Relaxed structures from a DFT study of these cases:
- Si on In's site with added H near the interface of amorphous Al2O3 on amorphous In3GaZn2O8
- Si on In's site near the interface of amorphous Al2O3 on amorphous In3GaZn2O8

They can include metastable forms and reference structures, such as a clean host or a free molecule. Learned potentials proposed many of the starting structures, and made any amorphous part.

A periodic cell (Al52Ga10HIn29O158SiZn20, charge +2), relaxed in r2SCAN:
271
Lattice="11 0 0 0 11 0 0 0 26.1985" pbc="T T T"
O 7.526 9.483 0.242
O 0.32 10.074 0.209
In 8.244 3.52 0.385
In 2.546 3.764 0.646
O 5.552 7.154 0.641
Zn 6.93 0.246 0.822
Zn 3.579 0.366 0.772
O 9.209 5.183 1.032
Ga 5.721 5.262 1.065
In 3.473 7.464 1.102
In 9.39 9.137 1.052
O 5.959 3.2 1.173
O 1.322 7.747 1.17
O 3.842 5.229 1.437
In 0.065 6.06 1.391
Zn 0.045 2.442 1.612
O 9.18 2.242 1.707
O 3.264 9.697 1.73
O 3.28 2.062 1.922
Zn 1.331 9.724 1.954
O 1.036 3.975 2.29
O 5.847 0.128 2.45
O 9.413 7.52 2.384
O 8.823 10.552 2.544
O 0.864 0.802 2.558
Zn 8.438 5.756 2.718
In 5.299 2.143 2.818
O 6.505 5.628 2.794
O 3.937 7.292 3.172
Zn 4.084 5.217 3.434
Ga 10.302 0.131 3.46
Ga 2.316 1.572 3.474
Zn 8.844 2.768 3.503
In 4.278 9.504 3.544
O 0.535 6.523 3.601
O 0.203 9.465 3.617
O 7.137 2.025 3.949
O 9.406 4.527 4.038
Ga 10.175 7.762 4.075
In 7.255 10.733 4.124
Zn 2.279 7.149 4.24
O 3.595 0.45 4.255
O 4.68 3.563 4.254
In 0.613 4.451 4.316
O 6.111 8.978 4.303
In 6.366 6.914 4.546
O 10.053 1.548 4.572
O 2.597 5.313 4.837
O 1.753 2.577 4.924
O 8.509 7.133 4.971
O 2.844 8.795 5.146
Zn 1.088 9.56 5.377
O 8.861 10.193 5.514
In 6.329 2.957 5.642
O 6.826 5.06 5.824
O 10.81 8.112 5.881
Zn 4.379 0.579 5.996
O 6.412 0.571 6.005
In 3.145 3.872 6.141
In 8.942 5.03 6.071
O 4.945 6.867 6.102
O 0.082 4.845 6.331
In 9.193 1.058 6.406
Zn 1.145 1.63 6.581
O 4.551 2.423 6.663
In 8.846 8.41 6.742
O 8.134 2.973 6.776
O 1.1 10.687 6.91
Zn 0.353 6.583 7.034
In 3.808 8.279 6.972
Zn 5.728 5.632 7.344
O 4.341 10.294 7.485
O 10.552 2.068 7.57
O 9.337 6.467 7.675
O 2.139 2.867 7.767
O 1.733 7.782 7.841
O 7.109 8.726 7.787
In 6.498 10.746 7.951
O 4.184 4.752 8.213
Ga 0.911 9.473 8.25
O 8.462 0.436 8.36
In 4.067 2.635 8.722
In 8.058 2.511 8.828
O 10.189 9.179 8.895
O 6.068 1.774 8.951
In 0.416 3.151 9.092
O 6.561 5.854 9.118
O 4.266 7.969 9.097
Zn 8.576 5.646 9.255
In 6.501 7.957 9.636
In 4.027 10.122 9.605
O 9.361 3.913 9.7
Zn 2.321 7.402 9.701
O 1.887 9.707 9.845
O 3.398 1.065 9.939
O 6.07 10.007 10.1
In 9.426 0.01 10.171
In 4.723 5.358 10.214
O 10.922 1.415 10.336
O 1.871 3.919 10.398
Ga 10.145 8.024 10.397
O 8.466 7.231 10.487
Zn 1.607 0.584 10.565
O 0.576 6.913 10.595
O 4.649 3.339 10.766
O 8.042 1.578 10.885
Zn 6.009 1.761 10.926
H 2.631 9.055 11.242
O 3.258 6.628 11.305
Ga 2.998 2.906 11.606
O 9.96 9.511 11.569
O 5.669 6.655 11.658
O 3.41 9.132 11.85
In 9.226 2.925 11.904
In 1.388 5.421 11.926
Zn 7.748 6.403 12.16
O 2.16 1.392 12.273
O 10.848 3.993 12.415
Si 4.379 7.538 12.374
O 7.906 4.543 12.541
O 5.346 1.285 12.668
O 2.908 4.236 12.852
O 5.55 8.654 12.931
Zn 5.601 10.483 12.872
O 10.057 1.365 13.288
Ga 9.863 9.013 13.342
O 8.477 7.749 13.402
Ga 0.883 1.417 13.579
O 0.555 8.297 13.737
In 2.386 9.303 13.704
O 3.564 7.348 13.806
O 0.842 5.652 14.035
Ga 5.907 2.085 14.229
O 5.69 3.914 14.241
Al 10.941 4.177 14.158
Al 7.535 4.238 14.251
Zn 3.901 4.611 14.341
O 7.729 2.422 14.393
O 1.412 10.92 14.528
In 6.969 8.47 14.609
O 0.94 2.849 14.725
O 6.466 10.5 14.67
O 9.467 9.961 14.863
O 9.394 4.509 14.958
Al 0.652 7.046 14.999
In 9.152 1.086 15.216
O 7.256 5.733 15.328
O 3.074 9.285 15.654
O 5.261 1.562 15.92
O 4.049 5.751 15.939
O 10.12 7.25 15.86
Al 3.659 7.575 15.91
Al 8.932 5.932 15.966
O 5.577 7.66 15.974
O 1.928 6.866 16.155
Al 6.183 0.067 16.313
O 2.995 3.513 16.294
Al 9.724 8.979 16.345
Al 1.859 10.49 16.275
Al 5.774 5.825 16.423
Al 1.23 2.634 16.505
O 8.026 8.505 16.608
O 10.386 2.063 16.684
Al 2.339 5.162 16.696
O 7.855 0.402 16.809
O 2.055 1.121 16.853
O 0.306 9.683 16.913
Al 4.525 2.857 16.956
O 0.615 4.325 16.982
O 5.744 4.157 17.222
Al 9.778 3.559 17.432
O 5.48 9.837 17.369
O 8.865 5.127 17.521
Al 6.528 8.273 17.519
O 8.042 2.862 17.861
O 3.832 7.745 17.868
O 6.615 6.408 17.97
Al 7.257 4.421 18.146
O 2.598 10.231 18.152
Al 7.916 1.211 18.378
O 4.199 2.013 18.443
O 2.514 5.31 18.443
Al 4.095 9.397 18.372
Al 2.528 1.123 18.704
Al 0.827 9.617 18.662
O 1.42 2.585 18.762
Al 2.693 6.959 18.973
Al 1.098 4.376 19.125
O 6.455 0.594 19.169
O 10.203 3.497 19.206
O 1.315 8.004 19.162
O 10.134 9.103 19.249
O 6.802 8.554 19.262
O 9.336 0.875 19.377
O 0.018 5.761 19.447
O 0.818 0.216 19.529
Al 10.889 1.847 19.536
Al 7.194 6.816 19.711
O 7.49 4.756 19.884
Al 10.647 7.449 19.915
Al 5.058 1.554 19.969
Al 9.418 5.052 19.985
O 8.907 6.826 20.038
O 4.511 9.371 20.148
Al 6.359 10.004 20.321
Al 9.454 10.343 20.273
O 3.336 0.881 20.389
O 3.412 6.787 20.562
O 1.823 4.316 20.904
O 5.907 6.407 20.88
O 5.886 2.854 20.961
O 7.952 10.225 21.091
O 0.441 1.906 21.262
Al 6.099 4.654 21.339
Al 4.803 7.777 21.319
O 5.545 0.386 21.395
Al 0.946 0.194 21.463
O 2.063 9.828 21.544
Al 3.774 10.496 21.497
O 0.13 7.44 21.627
O 9.814 4.645 21.655
Al 2.919 5.507 21.663
O 10.408 10.398 21.727
O 6.142 8.809 21.976
Al 1.352 3.099 22.099
O 4.337 4.586 22.219
Al 6.469 1.704 22.307
Al 1.676 8.165 22.401
Al 0.087 5.768 22.549
O 3.598 8.281 22.593
O 8.136 2.284 22.691
Al 7.53 9.582 22.681
O 7.154 4.856 22.838
O 1.862 6.313 22.818
O 2.743 2.412 23.005
Al 8.779 4.07 22.977
O 0.625 4.053 23.34
O 3.956 10.917 23.307
O 0.987 0.424 23.428
Al 10.428 10.005 23.432
Al 4.11 3.409 23.528
O 8.956 8.903 23.485
O 7.006 0.089 23.592
O 5.556 2.397 23.697
O 9.811 5.892 23.801
Al 2.621 0.861 23.886
O 0.719 8.813 23.868
O 4.97 6.434 24.091
Al 6.517 5.757 24.248
Al 4.105 7.901 24.222
Al 8.48 1.467 24.261
Al 9.215 7.38 24.434
Al 5.38 10.798 24.372
O 9.8 0.32 24.569
O 9.306 3.361 24.602
O 5.344 9.092 24.83
O 7.518 7.111 24.855
Al 0.032 3.862 24.964
O 3.973 3.396 25.31
Al 0.493 0.617 25.363
O 2.779 8.04 25.355
O 2.31 0.622 25.561
Al 5.652 2.593 25.607
O 6.554 4.596 25.587
Al 0.99 8.413 25.629
O 7.424 1.785 25.668
O 5.154 0.769 25.846
O 10.239 7.761 25.817
Al 6.51 8.206 25.838
O 0.426 2.342 25.858
O 0.98 4.962 25.978

A periodic cell (Al52Ga10HIn29O158SiZn20, charge +2), relaxed in r2SCAN:
271
Lattice="11 0 0 0 11 0 0 0 26.1985" pbc="T T T"
O 0.334 10.078 0.213
O 7.528 9.47 0.251
In 8.269 3.511 0.361
In 2.55 3.757 0.636
O 5.561 7.141 0.646
Zn 6.916 0.23 0.82
Zn 3.581 0.358 0.775
O 9.226 5.172 1.036
Ga 5.729 5.248 1.064
In 3.483 7.453 1.114
In 9.394 9.13 1.065
O 5.962 3.193 1.164
O 1.331 7.742 1.181
O 3.849 5.216 1.443
In 0.079 6.052 1.397
Zn 0.051 2.462 1.601
O 9.188 2.244 1.711
O 3.268 9.688 1.739
O 3.281 2.054 1.929
Zn 1.334 9.721 1.955
O 1.043 3.99 2.295
O 5.828 0.125 2.449
O 9.416 7.511 2.4
O 8.82 10.551 2.548
O 0.86 0.816 2.551
Zn 8.441 5.747 2.712
In 5.309 2.142 2.804
O 6.512 5.611 2.793
O 3.941 7.274 3.188
Ga 10.305 0.145 3.441
Zn 4.071 5.183 3.437
Ga 2.311 1.577 3.48
Zn 8.845 2.769 3.505
O 0.544 6.526 3.625
O 0.192 9.469 3.614
In 4.268 9.492 3.562
O 7.147 2.01 3.948
O 9.414 4.524 4.047
Ga 10.174 7.754 4.092
In 7.244 10.724 4.111
O 3.52 0.404 4.286
O 4.668 3.527 4.25
In 0.616 4.455 4.329
Zn 2.294 7.133 4.27
O 6.117 8.96 4.271
In 6.354 6.903 4.538
O 10.05 1.538 4.582
O 1.741 2.586 4.93
O 2.61 5.298 4.859
O 8.505 7.128 4.991
O 2.86 8.771 5.187
Zn 1.105 9.552 5.346
In 6.295 2.921 5.632
O 8.803 10.192 5.55
O 6.813 5.029 5.78
O 10.812 8.115 5.902
O 6.313 0.545 5.952
Zn 4.279 0.553 6.034
In 8.928 5.034 6.068
O 4.98 6.903 6.144
In 3.116 3.873 6.201
In 9.177 1.056 6.41
O 0.079 4.845 6.354
Zn 1.108 1.627 6.56
O 4.52 2.397 6.678
O 8.094 2.949 6.789
In 8.838 8.408 6.76
O 1.072 10.691 6.863
In 3.794 8.271 7.035
Zn 0.36 6.586 7.068
Zn 5.711 5.561 7.3
O 10.532 2.024 7.599
O 4.309 10.303 7.598
O 9.316 6.456 7.684
O 2.113 2.807 7.792
O 7.091 8.738 7.813
O 1.735 7.789 7.904
In 6.442 10.745 7.877
O 4.131 4.712 8.149
Ga 0.875 9.481 8.199
O 8.395 0.43 8.356
In 4.035 2.575 8.742
In 7.986 2.499 8.842
O 10.139 9.181 8.849
O 6.022 1.721 9.003
In 0.397 3.141 9.099
O 6.544 5.702 9.071
O 4.337 7.99 9.124
Zn 8.576 5.586 9.249
In 6.501 7.797 9.566
O 9.337 3.862 9.706
O 1.777 9.734 9.814
In 3.924 10.034 9.774
Zn 2.207 7.617 9.892
O 3.423 1.02 10.015
In 9.458 0.023 10.11
In 4.593 5.399 10.138
O 6.112 9.932 10.111
O 10.909 1.434 10.372
O 1.864 3.912 10.384
O 8.43 7.201 10.444
Ga 10.084 8.037 10.37
Zn 1.594 0.581 10.596
O 0.48 6.912 10.611
O 4.609 3.379 10.759
H 6.603 10.414 10.788
O 7.991 1.544 10.908
Zn 5.964 1.907 11.007
O 3.217 6.622 11.258
O 5.677 6.767 11.483
O 9.883 9.521 11.537
Ga 2.968 2.933 11.641
In 9.222 2.9 11.906
In 1.374 5.431 11.899
O 3.601 9.108 11.855
Zn 7.768 6.42 12.153
O 2.135 1.412 12.289
Si 4.468 7.656 12.323
O 10.858 3.962 12.403
O 7.915 4.555 12.512
O 5.31 1.288 12.721
O 2.882 4.259 12.873
O 5.732 8.654 12.956
Zn 5.442 10.485 13.119
O 10.031 1.372 13.306
Ga 9.875 9.023 13.321
O 8.537 7.718 13.404
In 2.377 9.364 13.518
Ga 0.86 1.446 13.599
O 3.766 7.182 13.745
O 0.58 8.324 13.691
O 0.812 5.687 13.989
Al 10.949 4.194 14.142
Zn 4.048 5.061 14.071
Ga 5.854 2.195 14.242
O 5.696 4.026 14.175
Al 7.556 4.279 14.233
O 7.693 2.462 14.405
O 1.398 10.912 14.474
In 7.045 8.47 14.641
O 0.927 2.869 14.745
O 6.471 10.49 14.752
O 9.398 4.528 14.931
O 9.45 9.957 14.85
Al 0.672 7.077 14.965
In 9.119 1.107 15.226
O 7.277 5.764 15.331
O 3.072 9.259 15.502
O 10.145 7.262 15.844
O 5.254 1.604 15.917
Al 3.687 7.587 15.905
O 4.07 5.755 15.952
Al 8.96 5.939 15.961
O 5.602 7.676 15.992
O 1.956 6.863 16.103
Al 1.873 10.467 16.202
Al 9.744 8.981 16.335
Al 6.174 0.111 16.357
O 2.957 3.499 16.375
Al 5.791 5.836 16.431
Al 1.245 2.64 16.529
O 8.056 8.508 16.636
O 10.377 2.063 16.692
Al 2.373 5.162 16.67
O 7.855 0.424 16.83
O 2.043 1.092 16.817
O 0.33 9.67 16.879
Al 4.508 2.889 16.96
O 0.596 4.335 17.008
O 5.759 4.164 17.22
Al 9.793 3.567 17.442
O 5.483 9.854 17.392
O 8.874 5.132 17.514
Al 6.541 8.286 17.526
O 8.053 2.874 17.886
O 3.827 7.763 17.852
O 6.626 6.413 17.983
Al 7.268 4.433 18.149
O 2.613 10.216 18.109
Al 7.932 1.225 18.399
O 4.211 1.995 18.429
O 2.514 5.328 18.424
Al 4.106 9.401 18.389
Al 0.84 9.616 18.629
Al 2.535 1.106 18.668
O 1.425 2.573 18.73
Al 2.7 6.966 18.963
Al 1.098 4.381 19.084
O 6.471 0.597 19.181
O 10.217 3.498 19.218
O 1.323 8.01 19.155
O 10.144 9.105 19.229
O 6.811 8.559 19.27
O 9.353 0.874 19.388
O 0.839 0.206 19.51
Al 10.906 1.843 19.524
O 0.025 5.765 19.456
Al 7.207 6.821 19.717
O 7.5 4.762 19.891
Al 10.66 7.454 19.913
Al 5.059 1.55 19.958
Al 9.43 5.056 19.997
O 8.918 6.832 20.05
O 4.521 9.368 20.159
Al 6.372 10.005 20.33
Al 9.466 10.334 20.269
O 3.345 0.866 20.37
O 3.427 6.789 20.549
O 1.841 4.304 20.877
O 5.922 6.412 20.89
O 5.888 2.856 20.95
O 7.968 10.222 21.098
O 0.464 1.894 21.249
Al 6.107 4.657 21.334
Al 4.812 7.777 21.324
Al 0.964 0.183 21.443
O 5.55 0.387 21.401
O 2.081 9.822 21.549
Al 3.785 10.498 21.497
Al 2.927 5.5 21.637
O 0.144 7.443 21.625
O 9.81 4.647 21.672
O 10.429 10.385 21.718
O 6.152 8.812 21.983
Al 1.373 3.095 22.08
O 4.346 4.586 22.211
Al 6.461 1.713 22.291
Al 1.691 8.155 22.402
Al 0.102 5.767 22.551
O 3.61 8.264 22.602
O 8.137 2.25 22.685
Al 7.55 9.567 22.684
O 7.164 4.836 22.836
O 1.88 6.303 22.802
O 2.76 2.401 22.992
Al 8.77 4.013 22.958
O 0.649 4.046 23.324
O 3.963 10.909 23.31
O 0.992 0.414 23.43
Al 10.456 10.002 23.427
Al 4.117 3.41 23.522
O 8.979 8.897 23.485
O 7.023 0.068 23.611
O 5.565 2.395 23.692
O 9.881 5.908 23.837
Al 2.626 0.857 23.884
O 0.737 8.802 23.874
O 4.99 6.419 24.102
Al 6.54 5.746 24.247
Al 4.114 7.88 24.229
Al 8.447 1.398 24.25
Al 9.241 7.382 24.444
Al 5.384 10.779 24.374
O 9.806 0.306 24.568
O 9.31 3.372 24.588
O 5.35 9.076 24.836
Al 0.033 3.886 24.944
O 7.539 7.103 24.853
O 3.982 3.393 25.304
Al 0.496 0.625 25.363
O 2.79 8.024 25.366
O 2.316 0.637 25.563
Al 5.659 2.586 25.603
O 6.573 4.587 25.587
Al 1.001 8.41 25.637
O 7.429 1.772 25.668
O 5.158 0.759 25.844
O 0.423 2.355 25.849
O 10.247 7.77 25.837
Al 6.52 8.189 25.838
O 0.995 4.964 25.975

A periodic cell (Al52Ga10HIn29O158SiZn20, charge +2), relaxed in HSE06:
271
Lattice="11 0 0 0 11 0 0 0 26.1985" pbc="T T T"
O 7.519 9.488 0.226
O 0.309 10.07 0.196
In 8.237 3.553 0.365
O 5.514 7.183 0.592
In 2.563 3.76 0.655
Zn 6.93 0.253 0.804
Zn 3.585 0.367 0.773
O 9.236 5.188 1.015
Ga 5.711 5.299 1.031
In 9.377 9.133 1.022
O 5.962 3.221 1.134
In 3.46 7.491 1.104
O 1.312 7.733 1.139
O 3.842 5.232 1.433
In 0.087 6.038 1.38
Zn 0.033 2.457 1.611
O 9.16 2.297 1.702
O 3.242 9.698 1.754
Zn 1.304 9.744 1.945
O 3.267 2.057 1.951
O 1.037 3.996 2.296
O 9.448 7.531 2.34
O 5.825 0.206 2.414
O 8.812 10.558 2.515
O 0.833 0.832 2.578
O 6.514 5.67 2.729
Zn 8.452 5.778 2.691
In 5.319 2.195 2.782
O 3.907 7.279 3.174
Zn 4.017 5.164 3.426
Ga 10.264 0.145 3.462
Ga 2.294 1.573 3.512
Zn 8.814 2.774 3.511
O 0.529 6.525 3.598
O 0.188 9.489 3.615
In 4.182 9.475 3.605
O 7.113 2.031 3.985
O 9.4 4.539 4.023
Ga 10.181 7.778 4.037
In 7.19 10.768 4.083
O 4.653 3.522 4.245
O 6.083 9 4.157
O 3.444 0.356 4.331
In 0.589 4.467 4.331
Zn 2.268 7.115 4.275
In 6.316 6.954 4.449
O 10.016 1.554 4.582
O 2.587 5.282 4.857
O 8.463 7.171 4.881
O 1.719 2.599 4.959
O 2.8 8.731 5.219
Zn 1.072 9.571 5.386
O 8.771 10.268 5.479
In 6.225 2.914 5.662
O 6.786 5.055 5.69
O 10.743 8.156 5.862
O 6.266 0.545 5.985
In 8.882 5.055 6.021
Zn 4.237 0.48 6.087
O 5.022 7.044 6.112
In 3.084 3.879 6.226
O 0.013 4.917 6.323
In 9.104 1.119 6.403
Zn 1.091 1.68 6.63
In 8.746 8.457 6.607
O 4.435 2.35 6.686
O 8.029 3.009 6.783
O 1.093 10.731 6.898
Zn 0.24 6.657 7.076
In 3.722 8.235 7.081
Zn 5.783 5.682 7.208
O 10.474 2.092 7.575
O 9.207 6.547 7.597
O 4.272 10.188 7.638
O 7.113 8.833 7.763
O 2.069 2.911 7.896
O 4.183 4.757 7.938
O 1.653 7.837 7.939
In 6.4 10.806 7.942
Ga 0.883 9.586 8.276
O 8.37 0.535 8.353
In 4.045 2.589 8.758
In 8.009 2.602 8.86
O 10.119 9.359 8.89
O 6.059 1.859 9.006
O 6.513 5.939 9.04
In 0.297 3.194 9.107
Zn 8.541 5.739 9.219
O 4.263 7.763 9.242
In 6.484 8.048 9.542
O 9.312 4.019 9.618
In 4.584 5.583 9.843
O 3.554 0.962 9.939
Zn 1.895 7.648 9.94
O 1.789 9.71 9.903
In 3.939 9.931 9.906
In 9.533 0.151 10.081
O 6.057 10.088 10.059
O 0.098 1.412 10.29
O 0.033 6.906 10.374
Ga 9.839 8.238 10.356
O 1.481 4.224 10.519
O 8.249 7.309 10.507
O 4.267 3.661 10.579
Zn 1.815 0.731 10.661
Zn 6.082 1.166 10.815
O 8.138 1.581 10.877
Ga 2.781 3.428 11.601
O 2.34 6.787 11.597
O 9.813 9.615 11.608
In 0.546 5.561 11.834
O 4.917 6.333 11.775
O 3.804 9.682 12.037
O 2.204 1.85 12.292
In 8.989 2.756 12.291
Zn 7.895 6.532 12.298
H 5.644 7.646 12.44
O 5.63 1.052 12.632
O 10.626 3.873 12.635
Si 3.535 6.337 12.599
O 7.918 4.672 12.725
O 6.394 8.242 12.656
Zn 5.499 10.116 12.855
O 3.103 4.759 12.966
O 10.164 1.257 13.393
Ga 9.984 9.083 13.374
In 2.541 9.276 13.533
Ga 0.992 1.475 13.607
O 8.836 7.627 13.604
O 0.658 8.374 13.779
O 3.554 7.289 13.903
O 0.61 5.716 13.973
Ga 6.019 1.926 14.142
O 7.862 2.398 14.273
O 5.723 3.746 14.309
Al 7.486 4.234 14.367
Al 10.925 4.166 14.354
O 1.569 10.939 14.417
Zn 3.925 4.264 14.618
In 7.169 8.352 14.662
O 6.366 10.267 14.659
O 1.049 2.894 14.78
O 9.476 9.922 14.94
Al 0.68 7.087 15.003
In 9.259 1.024 15.285
O 9.442 4.388 15.316
O 7.303 5.691 15.438
O 3.104 9.231 15.584
O 5.357 1.492 15.87
Al 3.68 7.536 15.877
O 4.094 5.715 16
O 10.221 7.226 15.998
O 5.638 7.62 15.976
Al 8.965 5.974 16.125
O 1.964 6.786 16.117
Al 1.929 10.46 16.159
O 3.112 3.47 16.293
Al 6.191 10.957 16.264
Al 9.795 8.939 16.42
Al 5.788 5.819 16.502
Al 1.284 2.593 16.583
O 10.454 2.036 16.71
Al 2.399 5.144 16.735
O 8.098 8.395 16.668
O 7.852 0.377 16.757
O 2.128 1.073 16.805
O 0.701 4.32 16.942
O 0.386 9.687 16.866
Al 4.643 2.769 16.957
O 5.792 4.116 17.249
Al 9.8 3.594 17.327
O 5.524 9.789 17.391
Al 6.551 8.232 17.538
O 8.905 5.167 17.687
O 8.086 2.858 17.793
O 3.851 7.713 17.857
O 6.617 6.381 18.021
O 2.656 10.209 18.138
Al 7.288 4.395 18.189
Al 7.933 1.204 18.332
O 4.252 1.946 18.422
Al 4.128 9.355 18.371
O 2.55 5.284 18.468
Al 0.895 9.612 18.611
Al 2.577 1.068 18.672
O 1.476 2.565 18.666
Al 2.719 6.943 18.978
O 10.271 3.492 19.131
Al 1.115 4.357 19.122
O 1.346 7.999 19.138
O 6.497 0.593 19.155
O 10.166 9.1 19.165
O 9.367 0.856 19.306
O 6.826 8.53 19.271
O 0.063 5.764 19.426
O 0.858 0.211 19.468
Al 10.92 1.831 19.452
Al 7.219 6.804 19.744
O 7.503 4.73 19.915
Al 9.449 5.053 19.905
Al 10.677 7.449 19.881
Al 5.089 1.527 19.97
O 8.938 6.824 20.015
O 4.535 9.353 20.141
Al 9.48 10.33 20.218
Al 6.381 9.989 20.311
O 3.357 0.868 20.372
O 3.438 6.776 20.564
O 1.84 4.296 20.888
O 5.93 6.395 20.9
O 5.894 2.839 20.962
O 7.986 10.219 21.054
O 0.479 1.902 21.184
Al 4.828 7.767 21.333
Al 0.976 0.193 21.406
O 5.569 0.371 21.374
Al 6.115 4.636 21.351
O 2.08 9.823 21.51
Al 3.792 10.481 21.478
O 9.837 4.646 21.592
O 0.146 7.454 21.592
Al 2.929 5.493 21.653
O 10.439 10.395 21.666
O 6.17 8.814 21.957
Al 1.344 3.09 22.08
O 4.342 4.573 22.22
Al 6.496 1.694 22.31
Al 1.685 8.167 22.377
Al 0.082 5.775 22.494
O 3.603 8.291 22.58
O 8.152 2.314 22.682
Al 7.55 9.608 22.655
O 7.166 4.862 22.839
O 1.855 6.307 22.784
O 2.73 2.417 23.006
Al 8.816 4.129 22.958
O 0.601 4.046 23.313
O 3.961 10.931 23.275
O 0.989 0.427 23.381
O 8.976 8.931 23.447
Al 10.454 10.031 23.384
Al 4.111 3.394 23.521
O 7.002 0.106 23.55
O 5.555 2.386 23.686
O 9.77 5.906 23.717
O 0.731 8.826 23.839
Al 2.616 0.851 23.86
O 4.985 6.469 24.043
Al 6.524 5.785 24.227
Al 4.106 7.922 24.214
Al 8.53 1.539 24.253
Al 5.385 10.822 24.339
Al 9.216 7.402 24.385
O 9.817 0.343 24.529
O 9.325 3.377 24.59
O 7.521 7.146 24.821
O 5.34 9.119 24.803
Al 0.061 3.826 24.952
O 3.979 3.391 25.303
O 2.78 8.047 25.346
Al 0.497 0.602 25.35
O 2.312 0.593 25.533
O 7.435 1.811 25.639
Al 5.655 2.582 25.589
O 6.566 4.65 25.583
Al 0.983 8.415 25.605
O 5.157 0.771 25.826
O 10.235 7.776 25.766
Al 6.499 8.226 25.804
O 0.427 2.315 25.854
O 0.998 4.921 25.969
